Relaxed point defects in MgSiO3 (P21/c)

Each is one defect in a periodic cell, named by the atoms that it adds and removes. Nearby atoms may have rearranged, and its site needn't be the most stable one. Unless it was free, the lattice is the bulk crystal's, which may come from another functional.

One interstitial Na atom (Mg16NaO48Si16, charge +1), loosely relaxed in r2SCAN:
81
Lattice="8.1878 0 5.0277 1.1867 8.8098 -5.0276 -1.1867 8.8098 5.0276" pbc="T T T"
Mg 2.924 8.895 -2.732
O 1.365 11.47 -1.75
O 3.817 7.376 -1.606
O 1.458 5.781 -1.291
Si 5.397 7.423 -1.264
O 1.576 8.918 -1.273
O 6.053 8.84 -0.967
Si 0.706 10.182 -0.869
Mg 1.949 13.057 -0.571
Mg 2.319 4.258 -0.22
Mg 2.37 7.398 -0.178
O 5.701 6.306 -0.084
O 3.721 11.052 0.049
Mg 7.004 10.16 0.183
O 0.795 1.679 0.767
O 0.826 10.464 0.785
O 3.224 5.757 0.898
Si 8.654 7.367 0.863
O 3.242 14.702 0.938
O 3.31 8.652 1.069
Si 4.809 5.78 1.222
O 0.852 7.352 1.214
O 1.058 12.992 1.198
Si 4.835 14.72 1.232
O 0.861 16.184 1.222
O 0.96 4.226 1.25
O 7.824 8.651 1.292
Si 4.039 10.031 1.306
O 7.887 11.795 1.259
O 5.496 4.373 1.499
Na 3.327 12.605 1.484
O 5.456 13.262 1.544
Si 0.093 2.94 1.608
O 5.602 10.166 1.647
Si 0.135 11.743 1.636
O 7.978 6.077 1.709
Mg 1.799 5.749 2.325
Mg 1.707 8.853 2.286
Mg 1.753 14.621 2.338
O 5.109 6.863 2.434
O 5.149 15.77 2.455
O 3.058 1.888 2.569
O 3.148 10.678 2.591
Mg 6.394 3.043 2.689
Mg 6.422 11.843 2.701
Mg 6.483 8.657 2.755
O 0.234 11.503 3.29
Si 8.008 14.703 3.334
Si 8.062 5.82 3.371
O 2.621 7.355 3.412
O 2.706 13.135 3.509
O 2.557 4.316 3.608
O 0.222 5.911 3.674
Si 4.205 7.404 3.72
O 0.372 8.949 3.738
O 7.315 1.42 3.778
Si 3.343 2.933 3.809
O 7.206 4.547 3.792
O 7.319 10.19 3.807
O 7.255 13.371 3.795
Si 3.402 11.729 3.875
O 4.883 8.813 4.01
O 4.929 3.007 4.121
Si -0.479 10.23 4.138
O 4.988 11.774 4.15
O 7.379 7.11 4.211
O 7.333 15.944 4.227
Mg 1.189 7.449 4.847
O 4.534 6.333 4.938
O 2.472 11.234 5.121
Mg 5.823 4.511 5.222
Mg 5.817 10.137 5.209
Mg 5.871 13.318 5.25
Si 7.461 7.362 5.871
O 2.113 8.757 6.038
O 6.627 8.647 6.306
Si 2.794 10.159 6.333
O 6.752 11.802 6.295
O 4.375 10.205 6.649
O 6.725 6.099 6.709
Mg 5.257 8.71 7.768

One interstitial Na atom (Mg16NaO48Si16, charge -1), loosely relaxed in r2SCAN:
81
Lattice="8.1878 0 5.0277 1.1867 8.8098 -5.0276 -1.1867 8.8098 5.0276" pbc="T T T"
Mg 2.947 8.922 -2.807
O 3.81 7.37 -1.638
O 1.337 11.445 -1.639
O 1.735 9.017 -1.357
O 1.382 5.79 -1.278
Si 5.384 7.393 -1.286
O 6.08 8.8 -1.023
Si 0.589 9.996 -0.713
Mg 2.177 13.013 -0.258
Mg 2.358 4.225 -0.221
Mg 2.427 7.499 -0.199
O 5.659 6.327 -0.053
O 3.667 11.239 0.045
Mg 7 10.166 0.163
Na -0.071 5.571 0.604
O 0.783 1.603 0.818
Si 8.646 7.382 0.791
O 3.188 5.794 0.896
O 0.928 10.669 0.884
O 3.153 14.621 0.876
O 3.331 8.774 1.031
Si 4.77 5.793 1.242
O 0.879 7.411 1.193
O 7.781 8.637 1.249
O 7.95 11.808 1.248
Si 4.728 14.576 1.236
O 0.84 16.206 1.201
O 1.11 4.064 1.339
Si 3.991 10.203 1.269
O 0.89 13.165 1.29
O 5.451 4.384 1.533
O 5.344 13.134 1.525
O 7.947 6.072 1.598
O 5.568 10.228 1.584
Si 0.111 11.84 1.697
Si 0.121 2.851 1.759
Mg 1.777 8.934 2.317
Mg 1.759 14.592 2.337
Mg 1.844 5.746 2.429
O 5.051 15.653 2.442
O 5.065 6.86 2.458
O 3.096 1.934 2.554
O 3.112 10.727 2.582
Mg 6.389 3.037 2.72
Mg 6.428 8.757 2.709
Mg 6.437 11.916 2.719
Si 8.013 5.9 3.234
Si 7.976 14.593 3.331
O 2.611 7.393 3.417
O 0.185 11.572 3.378
O 2.685 13.222 3.5
O 2.685 4.402 3.573
O 0.218 5.796 3.689
O 0.395 8.995 3.733
O 7.247 10.349 3.709
O 7.315 1.402 3.788
Si 3.369 2.986 3.799
O 7.148 4.654 3.778
Si 4.194 7.397 3.77
Si 3.391 11.822 3.776
O 7.39 7.218 4.028
O 4.862 8.817 4.02
O 7.201 13.336 3.959
O 4.953 2.992 4.14
O 4.952 11.826 4.15
Si -0.485 10.246 4.176
O 7.357 15.944 4.182
Mg 1.143 7.421 4.818
O 4.439 6.288 4.959
O 2.491 11.288 5.075
Mg 5.776 10.201 5.188
Mg 5.742 4.548 5.297
Mg 5.837 13.304 5.301
Si 7.851 8.229 5.405
O 2.122 8.796 5.986
O 6.562 8.642 6.272
Si 2.802 10.206 6.29
O 6.711 11.794 6.372
O 4.371 10.221 6.644
O 6.473 5.854 6.806
Mg 5.299 8.615 7.736

One interstitial Na atom (Mg16NaO48Si16, atomic moments summing to 0.6 μB), loosely relaxed in r2SCAN:
81
Lattice="8.1878 0 5.0277 1.1867 8.8098 -5.0276 -1.1867 8.8098 5.0276" pbc="T T T"
Mg 2.924 8.903 -2.77
O 1.371 11.459 -1.673
O 3.795 7.383 -1.628
O 1.384 5.786 -1.272
Si 5.375 7.405 -1.28
O 1.635 8.97 -1.297
O 6.067 8.81 -1.011
Si 0.66 10.157 -0.806
Mg 2.384 4.221 -0.221
Mg 2.447 7.472 -0.172
Mg 2.245 13.079 -0.227
O 5.658 6.331 -0.055
O 3.656 11.239 0.049
Mg 6.996 10.164 0.157
Na -0.047 5.539 0.612
O 0.78 1.593 0.808
Si 8.644 7.384 0.793
O 0.839 10.566 0.84
O 3.191 5.803 0.906
O 3.157 14.633 0.885
O 3.334 8.776 1.032
Si 4.779 5.798 1.244
O 0.876 7.446 1.17
Si 4.733 14.593 1.246
O 0.835 16.199 1.217
O 1.144 4.059 1.335
O 7.783 8.642 1.253
Si 3.993 10.206 1.275
O 7.956 11.825 1.261
O 0.933 13.092 1.277
O 5.457 4.387 1.527
O 5.353 13.152 1.531
O 7.95 6.071 1.602
O 5.57 10.242 1.601
Si 0.138 2.86 1.708
Si 0.094 11.806 1.684
Mg 1.798 8.929 2.344
Mg 1.756 14.576 2.337
Mg 1.875 5.727 2.449
O 5.048 15.676 2.446
O 5.076 6.869 2.461
O 3.075 1.928 2.566
O 3.092 10.726 2.576
Mg 6.38 3.043 2.715
Mg 6.402 8.73 2.681
Mg 6.421 11.908 2.708
Si 8.021 5.897 3.233
Si 7.988 14.603 3.324
O 2.612 7.388 3.417
O 0.189 11.541 3.352
O 2.694 13.225 3.501
O 2.707 4.402 3.588
O 0.232 5.794 3.679
O 0.383 8.971 3.723
O 7.309 1.4 3.783
Si 3.375 2.978 3.806
O 7.141 4.673 3.79
Si 4.195 7.399 3.773
O 7.275 10.271 3.757
Si 3.388 11.819 3.774
O 7.215 13.326 3.924
O 7.404 7.245 4.03
O 4.864 8.82 4.02
O 4.957 2.988 4.148
O 4.956 11.815 4.135
Si -0.491 10.226 4.162
O 7.358 15.94 4.187
Mg 1.143 7.431 4.83
O 4.444 6.299 4.966
O 2.488 11.288 5.076
Mg 5.737 10.218 5.189
Mg 5.731 4.565 5.291
Mg 5.836 13.317 5.276
Si 7.787 8.134 5.434
O 2.095 8.798 5.998
O 6.57 8.709 6.264
Si 2.782 10.203 6.296
O 6.701 11.801 6.355
O 4.353 10.217 6.65
O 6.498 5.922 6.793
Mg 5.279 8.621 7.738

One interstitial H atom (HMg16O48Si16, charge +1), loosely relaxed in r2SCAN:
81
Lattice="8.1878 0 5.0277 1.1867 8.8098 -5.0276 -1.1867 8.8098 5.0276" pbc="T T T"
Mg 2.887 8.956 -2.738
O 1.385 11.527 -1.7
O 3.778 7.39 -1.628
O 1.454 5.804 -1.289
Si 5.36 7.445 -1.298
O 1.55 8.97 -1.27
O 6.055 8.823 -0.955
Si 0.699 10.249 -0.848
Mg 2.226 4.268 -0.193
Mg 2.352 7.465 -0.171
Mg 2.324 13.116 -0.215
O 5.585 6.24 -0.148
O 3.658 11.309 0.067
Mg 6.98 10.19 0.199
O 0.797 1.71 0.811
O 0.803 10.498 0.817
O 3.202 5.779 0.889
Si 8.627 7.398 0.868
O 3.198 14.645 0.917
O 3.276 8.813 1.005
O 0.855 7.381 1.239
Si 4.786 14.641 1.231
O 0.835 16.237 1.227
O 0.929 4.263 1.266
Si 4.773 5.802 1.277
O 7.774 8.668 1.293
Si 3.967 10.221 1.264
O 7.889 11.803 1.295
O 1 13.046 1.281
O 5.493 4.409 1.534
O 5.465 13.236 1.547
O 5.536 10.247 1.635
Si 0.089 2.975 1.673
O 7.954 6.105 1.722
Si 0.127 11.773 1.677
Mg 1.702 8.91 2.28
Mg 1.682 14.657 2.258
Mg 1.758 5.769 2.352
O 5.085 6.92 2.435
O 5.078 15.739 2.438
O 3.071 1.944 2.587
O 3.058 10.776 2.569
Mg 6.397 3.049 2.721
Mg 6.43 8.734 2.749
Mg 6.406 11.88 2.707
O 0.232 11.547 3.348
Si 8.049 5.846 3.389
O 2.609 7.412 3.41
Si 8.051 14.661 3.397
O 2.694 4.436 3.518
O 2.807 13.253 3.541
O 7.311 1.428 3.809
Si 3.376 3.027 3.799
O 7.204 4.566 3.809
O 0.254 5.839 3.775
Si 4.186 7.434 3.754
O 0.369 8.988 3.751
O 7.307 10.234 3.817
Si 3.435 11.715 3.831
O 7.208 13.379 3.826
O 4.865 8.846 4.04
H 3.399 13.925 4.005
O 4.953 3.006 4.144
O 7.369 7.119 4.247
Si -0.487 10.258 4.181
O 4.988 11.802 4.17
O 7.341 15.939 4.241
Mg 1.175 7.479 4.844
O 4.495 6.341 4.955
O 2.482 11.309 5.101
Mg 5.829 10.149 5.244
Mg 5.84 4.525 5.265
Mg 5.91 13.324 5.317
Si 7.459 7.366 5.91
O 2.084 8.818 6.035
O 6.612 8.646 6.331
Si 2.783 10.213 6.332
O 6.736 11.797 6.347
O 4.363 10.229 6.658
O 6.766 6.094 6.765
Mg 5.26 8.702 7.788

One interstitial H atom (HMg32O96Si32, charge -1), relaxed in r2SCAN:
161
Lattice="7.0011 0 10.0553 9.3746 8.8098 0.0001 -9.3746 8.8098 -0.0001" pbc="T T T"
O -5.687 11.297 0.053
O 3.721 11.267 0.079
Mg -2.339 4.513 0.205
Mg -2.343 10.168 0.18
Mg 7.007 10.164 0.172
Mg -2.331 13.316 0.218
O 0.823 1.705 0.745
O 0.802 10.496 0.785
O 3.233 5.808 0.913
Si -0.695 7.373 0.873
O 3.225 14.633 0.906
Si -0.702 16.19 0.867
O -6.066 8.803 0.977
O 3.348 8.77 1.049
O -1.454 2.996 1.246
O 0.983 4.262 1.195
Si -4.57 5.801 1.236
Si 4.813 5.806 1.249
O 0.879 16.207 1.227
O 0.88 7.377 1.254
O -1.565 8.64 1.287
O 7.815 8.657 1.278
Si -5.381 10.212 1.261
Si 4.008 10.195 1.291
O -1.461 11.808 1.279
O 0.964 13.075 1.261
O 5.494 4.395 1.522
O 5.494 13.205 1.515
Si 0.13 2.979 1.593
O -3.803 10.222 1.605
O 5.59 10.222 1.627
Si 0.132 11.764 1.62
O -1.389 6.097 1.726
O -1.394 14.918 1.726
Mg -7.612 8.911 2.273
Mg 1.733 8.935 2.274
Mg 1.787 14.569 2.338
Mg 1.783 5.746 2.354
O -4.264 6.886 2.449
O 5.116 6.882 2.464
O 3.096 1.922 2.563
O 3.101 10.733 2.582
Mg -2.926 8.699 2.725
Mg 6.461 8.708 2.739
Mg -2.956 11.857 2.687
Mg 6.422 11.858 2.69
O 0.242 2.705 3.228
O 0.219 11.513 3.294
Si -1.301 5.836 3.383
Si 8.08 5.835 3.379
O 2.629 7.396 3.418
O 2.636 16.208 3.411
O 2.678 4.399 3.525
O 2.715 13.228 3.512
O 9.765 8.948 3.679
O 0.382 8.954 3.744
Si 3.386 3.001 3.785
O -2.163 4.564 3.782
O 7.22 4.56 3.795
O 0.273 5.795 3.768
Si -5.16 7.408 3.752
Si 4.208 7.417 3.757
O -2.053 10.219 3.784
O 7.343 10.224 3.776
Si 3.402 11.818 3.788
O 0.282 14.632 3.756
O -4.477 8.819 4.026
O 4.901 8.823 4.034
O 4.97 2.994 4.116
Si -0.468 10.24 4.14
Si 8.938 10.249 4.102
O 4.98 11.806 4.125
O -1.991 7.113 4.238
O 7.385 7.104 4.235
Mg 10.561 7.475 4.844
Mg 1.161 13.108 4.802
Mg 1.085 4.22 4.853
Mg 1.195 7.434 4.85
O 4.502 6.322 4.965
O 4.517 15.143 4.966
O 2.508 2.459 5.084
O 2.5 11.292 5.087
Mg 5.846 4.512 5.236
Mg -3.564 10.164 5.199
Mg 5.843 10.185 5.216
Mg 5.887 13.315 5.266
O 9.153 10.56 5.684
O -0.374 10.507 5.798
O 2.021 5.794 5.934
Si -1.892 7.376 5.896
Si 7.466 7.357 5.891
O 2.037 14.636 5.922
O 2.118 8.797 6.013
O 11.478 8.791 6.044
O -0.206 13.061 6.246
O 6.73 2.99 6.288
Si 3.602 5.792 6.266
O -0.313 7.386 6.26
O 9.045 7.407 6.266
O 6.566 8.602 6.284
O -2.748 8.657 6.303
Si 2.805 10.206 6.295
Si 12.162 10.202 6.311
O 6.719 11.834 6.302
Si 3.617 14.615 6.264
O 9.148 12.951 6.354
O 4.301 4.387 6.54
O 4.294 13.205 6.542
O 4.373 1.404 6.64
O 4.38 10.224 6.64
Si -1.062 11.781 6.648
O 6.8 6.073 6.75
Si 8.288 11.611 6.8
O 6.787 14.924 6.757
Mg 0.573 8.896 7.315
Mg 9.893 8.932 7.335
H 7.864 10.193 7.316
Mg 0.574 5.694 7.367
Mg 9.977 5.768 7.358
O 3.917 6.873 7.477
O 3.922 15.696 7.477
O 1.903 10.727 7.597
O 11.276 10.748 7.61
Mg 5.222 3.047 7.711
Mg 5.242 11.864 7.718
Mg 5.274 8.729 7.775
Mg 14.634 8.697 7.753
O 8.409 2.711 8.303
Si 6.896 5.835 8.411
O 1.449 7.392 8.437
O 10.821 7.384 8.442
Si 6.889 14.661 8.415
O 1.525 13.222 8.522
O 1.56 4.437 8.584
O 8.427 11.783 8.576
O 6.14 1.411 8.797
O 6.034 4.56 8.82
O 8.476 5.819 8.776
Si 3.027 7.406 8.777
Si 12.398 7.407 8.78
O -0.793 8.967 8.751
O 6.137 10.24 8.842
Si 2.212 11.814 8.803
Si 11.586 11.82 8.833
O 6.003 13.405 8.823
O 8.464 14.676 8.791
O 8.674 8.987 8.91
O 3.714 8.815 9.06
O 13.085 8.816 9.059
Si 7.767 10.309 9.084
O 3.787 11.803 9.15
Si 7.722 1.434 9.152
O 3.799 2.984 9.15
O 6.212 7.111 9.268
O 6.194 15.943 9.265
Mg 9.359 4.308 9.829
Mg 9.309 13.111 9.839
Mg 0.009 7.451 9.863
Mg 9.41 7.455 9.913
O 3.334 6.331 9.996
O 12.704 6.33 9.998

One interstitial H atom (HMg32O96Si32, atomic moments summing to 0.6 μB), relaxed in r2SCAN:
161
Lattice="7.0011 0 10.0553 9.3746 8.8098 0.0001 -9.3746 8.8098 -0.0001" pbc="T T T"
O -5.698 11.291 0.058
O 3.671 11.293 0.055
Mg -2.345 4.51 0.216
Mg -2.373 10.164 0.178
Mg 6.981 10.171 0.155
Mg -2.333 13.322 0.221
O 0.801 1.69 0.785
O 0.808 10.501 0.78
O 3.216 5.817 0.902
Si -0.714 7.373 0.883
O 3.219 14.627 0.901
Si -0.723 16.169 0.893
O -6.069 8.798 0.986
O 3.292 8.801 0.993
O 0.972 4.247 1.227
Si -4.577 5.804 1.242
Si 4.796 5.802 1.238
O 0.867 7.393 1.245
O 7.754 8.641 1.222
O 0.978 13.051 1.231
O 0.877 16.206 1.215
O -1.469 2.987 1.271
O -1.57 8.652 1.288
Si -5.389 10.21 1.267
Si 3.973 10.212 1.268
O -1.462 11.79 1.27
O 5.475 4.391 1.514
O 5.482 13.205 1.52
Si 0.112 2.971 1.632
O -3.812 10.224 1.611
O 5.553 10.23 1.606
Si 0.117 11.775 1.637
O -1.404 6.099 1.738
O -1.417 14.847 1.685
Mg 1.78 5.758 2.338
Mg -7.607 8.916 2.281
Mg 1.743 8.914 2.299
Mg 1.781 14.56 2.336
O 5.102 6.888 2.448
O -4.272 6.886 2.454
O 3.085 1.918 2.57
O 3.08 10.733 2.573
Mg -2.934 8.705 2.731
Mg 6.423 8.703 2.707
Mg -2.965 11.865 2.687
Mg 6.4 11.859 2.686
H 8.834 7.823 2.923
O 0.208 2.722 3.294
O 0.214 11.51 3.294
Si -1.306 5.835 3.394
Si 8.068 5.852 3.37
O 2.626 7.395 3.415
O 2.625 16.204 3.414
O 2.701 4.411 3.507
O 2.705 13.223 3.511
O 0.378 8.961 3.745
Si 3.388 3.002 3.783
O -2.162 4.554 3.799
O 7.221 4.56 3.782
O 0.275 5.817 3.758
Si -5.169 7.407 3.756
Si 4.206 7.408 3.754
O 9.805 9.009 3.771
O -2.059 10.221 3.788
O 7.327 10.207 3.78
Si 3.388 11.812 3.786
O 0.275 14.609 3.759
O -4.487 8.817 4.033
O 4.889 8.82 4.027
O 4.966 2.99 4.123
O 4.968 11.794 4.125
O -1.998 7.107 4.249
Si -0.478 10.241 4.151
Si 8.9 10.273 4.163
O 7.319 7.066 4.284
Mg 1.157 4.303 4.816
Mg 1.148 13.096 4.813
Mg 10.577 7.436 4.867
Mg 1.188 7.454 4.852
O 4.507 6.328 4.966
O 4.506 15.133 4.966
O 2.49 2.477 5.086
O 2.49 11.289 5.087
Mg 5.859 4.515 5.232
Mg -3.563 10.164 5.204
Mg 5.812 10.155 5.205
Mg 5.848 13.317 5.244
O -0.381 10.506 5.808
O 8.994 10.514 5.815
O 2.034 5.818 5.932
Si -1.9 7.373 5.906
Si 7.462 7.363 5.92
O 2.032 14.62 5.932
O 2.109 8.798 6.022
O 11.482 8.796 6.026
O 6.724 2.99 6.298
Si 3.615 5.804 6.269
O -0.319 7.395 6.269
O 9.05 7.393 6.261
O -2.757 8.653 6.311
O 6.617 8.652 6.323
Si 2.794 10.207 6.299
Si 12.168 10.206 6.299
O 6.723 11.797 6.299
O -0.213 13.056 6.261
O 9.16 13.061 6.258
Si 3.613 14.608 6.271
O 4.302 4.395 6.542
O 4.298 13.2 6.545
O 4.373 1.411 6.639
O 4.373 10.22 6.64
Si -1.071 11.778 6.666
Si 8.301 11.787 6.672
O 6.778 6.096 6.781
O 6.785 14.911 6.76
Mg 0.558 8.917 7.323
Mg 9.929 8.911 7.327
Mg 0.592 5.762 7.364
Mg 9.964 5.754 7.367
O 3.917 6.886 7.482
O 3.913 15.692 7.48
O 1.896 10.731 7.601
O 11.267 10.733 7.597
Mg 5.219 3.052 7.713
Mg 5.219 11.857 7.719
Mg 5.253 8.702 7.762
Mg 14.631 8.696 7.762
O 8.398 2.705 8.324
O 8.399 11.516 8.325
Si 6.88 5.832 8.432
O 1.441 7.396 8.44
O 10.807 7.391 8.439
Si 6.88 14.648 8.42
O 1.512 4.416 8.533
O 1.515 13.223 8.535
O 6.128 1.415 8.81
O 6.025 4.552 8.836
O 8.462 5.815 8.79
Si 3.02 7.409 8.783
Si 12.387 7.408 8.779
O -0.806 8.967 8.768
O 8.566 8.962 8.771
O 6.13 10.222 8.815
Si 2.201 11.814 8.811
Si 11.569 11.816 8.808
O 6.029 13.363 8.822
O 8.463 14.624 8.779
O 13.062 8.824 9.043
O 3.774 2.994 9.147
O 3.704 8.818 9.063
Si 7.707 1.431 9.178
Si 7.71 10.241 9.18
O 3.78 11.802 9.154
O 6.189 7.106 9.284
O 6.194 15.915 9.276
Mg 9.343 4.296 9.841
Mg 9.337 13.109 9.838
Mg 0.001 7.452 9.868
Mg 9.373 7.453 9.881
O 3.321 6.326 9.995
O 12.689 6.328 9.99

One interstitial Li atom (LiMg16O48Si16, charge -1), loosely relaxed in r2SCAN:
81
Lattice="8.1878 0 5.0277 1.1867 8.8098 -5.0276 -1.1867 8.8098 5.0276" pbc="T T T"
Mg 2.92 8.905 -2.806
O 3.84 7.403 -1.659
O 1.436 11.512 -1.71
O 1.599 8.934 -1.399
Si 5.411 7.41 -1.302
O 1.535 5.9 -1.243
O 6.122 8.801 -1.005
Si 0.794 10.192 -0.808
Mg 2.229 13.106 -0.311
Mg 2.348 4.309 -0.222
Mg 2.362 7.459 -0.235
O 5.671 6.302 -0.104
O 3.704 11.221 0.11
Mg 7.029 10.182 0.166
O 0.829 1.675 0.789
Si 8.666 7.44 0.808
O 1.024 10.29 0.775
O 3.228 5.791 0.885
O 3.202 14.606 0.872
O 3.376 8.704 0.988
O 0.999 4.215 1.235
Si 4.799 5.81 1.23
O 0.873 7.302 1.206
O 7.906 8.77 1.23
O 0.98 13.023 1.217
Si 4.78 14.591 1.222
O 0.878 16.18 1.166
Si 4.06 10.103 1.285
O 7.93 11.794 1.297
O 5.456 4.384 1.483
O 5.458 13.184 1.547
O 7.842 6.269 1.618
O 5.627 10.165 1.634
Si 0.138 2.941 1.66
Li 1.746 11.527 1.902
Si -0.359 12.599 2.083
Mg 1.657 8.865 2.164
Mg 1.793 5.747 2.308
Mg 1.803 14.609 2.323
O 5.104 6.876 2.437
O 5.102 15.68 2.424
O 3.102 1.883 2.585
O 3.181 10.64 2.619
Mg 6.329 3.069 2.705
Mg 6.464 11.81 2.72
Mg 6.61 8.607 2.787
Si 8.168 5.59 3.214
Si 8.056 14.679 3.33
O 2.641 7.397 3.385
O 0.266 11.586 3.382
O 2.696 13.106 3.419
O 2.663 4.36 3.525
O 0.263 5.841 3.705
Si 4.224 7.411 3.74
O 0.41 8.996 3.724
O 7.352 1.445 3.765
Si 3.362 2.959 3.818
O 7.39 10.206 3.814
Si 3.454 11.759 3.825
O 7.203 13.413 3.79
O 7.033 4.608 3.866
O 4.952 8.795 4.037
O 7.447 7.048 4.146
Si -0.442 10.277 4.141
O 5.021 11.787 4.136
O 4.938 2.958 4.156
O 7.396 15.989 4.158
Mg 1.202 7.46 4.8
O 4.479 6.304 4.949
O 2.545 11.274 5.116
Mg 5.929 10.144 5.242
Mg 5.811 13.348 5.205
Mg 5.823 4.516 5.313
Si 7.494 7.292 5.781
O 2.13 8.781 5.999
O 6.647 8.564 6.272
Si 2.827 10.174 6.317
O 6.658 11.797 6.305
O 4.403 10.185 6.65
O 6.78 6.046 6.697
Mg 5.333 8.692 7.756

One interstitial Li atom (LiMg16O48Si16, atomic moments summing to 0.6 μB), loosely relaxed in r2SCAN:
81
Lattice="8.1878 0 5.0277 1.1867 8.8098 -5.0276 -1.1867 8.8098 5.0276" pbc="T T T"
Mg 2.888 8.895 -2.749
O 1.39 11.512 -1.717
O 3.757 7.386 -1.62
Si 5.334 7.428 -1.272
O 1.566 8.974 -1.269
O 1.34 5.807 -1.234
O 5.994 8.855 -1.015
Si 0.702 10.239 -0.85
Mg 2.399 4.259 -0.229
Mg 2.333 7.453 -0.174
Mg 2.335 13.103 -0.188
O 5.644 6.367 -0.056
O 3.68 11.254 0.052
Li 0.046 5.269 0.243
Mg 6.969 10.164 0.165
O 0.785 1.663 0.802
Si 8.625 7.314 0.83
O 0.793 10.479 0.807
O 3.191 5.804 0.905
O 3.182 14.637 0.915
O 3.299 8.774 1.007
Si 4.779 5.802 1.235
O 7.762 8.616 1.18
O 7.924 11.865 1.236
O 0.838 16.197 1.217
O 1.019 4.194 1.258
O 0.856 7.386 1.296
Si 3.993 10.183 1.272
O 1.001 13.011 1.252
Si 4.755 14.623 1.267
O 8.055 5.833 1.389
O 5.458 4.384 1.478
O 5.439 13.203 1.513
O 5.57 10.214 1.62
Si 0.11 2.925 1.664
Si 0.103 11.765 1.657
Mg 1.758 8.93 2.323
Mg 1.713 14.568 2.341
Mg 1.831 5.776 2.406
O 3.051 1.949 2.547
O 5.074 6.848 2.477
O 5.063 15.7 2.473
O 3.087 10.72 2.566
Mg 6.415 3.103 2.684
Mg 6.401 11.86 2.667
Mg 6.518 8.653 2.756
Si 7.975 6.106 3.149
O 0.189 11.523 3.322
O 2.625 7.411 3.441
Si 8.069 14.646 3.387
O 2.701 4.414 3.546
O 2.71 13.224 3.493
O 7.151 4.774 3.748
O 7.292 1.455 3.809
Si 3.371 2.989 3.78
O 0.276 5.795 3.759
Si 4.208 7.417 3.775
O 0.373 8.973 3.751
O 7.318 10.23 3.787
Si 3.395 11.809 3.768
O 7.212 13.357 3.751
O 4.907 8.82 4.036
O 4.955 2.994 4.105
O 4.97 11.797 4.113
Si -0.501 10.237 4.161
O 7.393 15.961 4.162
O 7.29 7.2 4.409
Mg 1.164 7.455 4.861
O 4.476 6.336 4.996
O 2.482 11.289 5.066
Mg 5.711 4.554 5.155
Mg 5.801 10.17 5.218
Mg 5.862 13.302 5.217
Si 7.443 7.481 6.002
O 2.091 8.802 6.028
Si 2.777 10.214 6.294
O 6.717 11.775 6.305
O 6.614 8.749 6.446
O 4.35 10.236 6.644
O 6.818 6.102 6.754
Mg 5.213 8.726 7.814
